Relaxed structures: Mg(OH)2 on GeS

In the stack, the two sheets are strained by up to about 3% to share a cell.

The stack (Ge12H24Mg12O24S12), relaxed in r2SCAN+rVV10:
84
Lattice="9.2786 0 0 0 10.7025 0 0 0 22.9124" pbc="T T F"
Ge 2.7 1.793 6.984
Ge 7.332 1.785 6.992
Ge 2.697 5.351 6.993
Ge 7.332 5.36 6.998
Ge 2.688 8.918 6.993
Ge 7.345 8.913 6.983
S 4.296 0 7.266
S 8.935 0.003 7.292
S 4.302 3.569 7.3
S 8.942 3.571 7.252
S 4.302 7.139 7.262
S 8.942 7.135 7.305
S 1.985 1.785 9.287
S 6.627 1.787 9.3
S 1.984 5.352 9.3
S 6.621 5.354 9.306
S 1.989 8.92 9.307
S 6.625 8.921 9.281
Ge 0.375 3.561 9.543
Ge 0.375 0.005 9.604
Ge 5.011 3.565 9.613
Ge 0.375 7.141 9.619
Ge 5.013 7.151 9.557
Ge 5.013 10.699 9.565
H 1.929 1.111 11.919
H 4.901 1.078 11.93
H 8.01 1.072 11.917
H 0.231 3.741 11.948
H 3.387 3.74 11.92
H 6.592 3.757 11.925
H 1.941 6.363 11.923
H 4.887 6.401 11.939
H 8.018 6.407 11.92
H 0.278 9.085 11.923
H 3.364 9.087 11.915
H 6.557 9.078 11.918
O 1.845 1.057 12.875
O 4.935 1.065 12.889
O 8.029 1.062 12.877
O 0.302 3.738 12.905
O 3.385 3.735 12.881
O 6.489 3.734 12.879
O 1.851 6.414 12.878
O 4.939 6.402 12.898
O 8.029 6.407 12.88
O 0.297 9.083 12.883
O 3.392 9.086 12.875
O 6.482 9.086 12.875
Mg 0.292 0.166 13.919
Mg 3.387 0.166 13.923
Mg 6.48 0.166 13.921
Mg 1.846 2.841 13.927
Mg 4.933 2.843 13.922
Mg 8.034 2.84 13.932
Mg 0.304 5.523 13.927
Mg 3.394 5.515 13.932
Mg 6.49 5.517 13.928
Mg 1.849 8.196 13.924
Mg 4.932 8.194 13.92
Mg 8.025 8.193 13.923
O 0.302 1.946 14.967
O 3.392 1.952 14.969
O 6.484 1.955 14.965
O 1.849 4.629 14.971
O 4.943 4.623 14.966
O 8.035 4.632 14.974
O 0.301 7.308 14.961
O 3.39 7.305 14.969
O 6.482 7.305 14.966
O 1.842 9.982 14.962
O 4.936 9.978 14.961
O 8.029 9.979 14.965
H 0.311 1.947 15.926
H 3.4 1.954 15.928
H 6.491 1.958 15.925
H 1.855 4.634 15.93
H 4.951 4.623 15.925
H 8.037 4.633 15.933
H 0.309 7.307 15.92
H 3.399 7.309 15.929
H 6.493 7.309 15.925
H 1.85 9.985 15.921
H 4.948 9.981 15.92
H 8.041 9.982 15.924
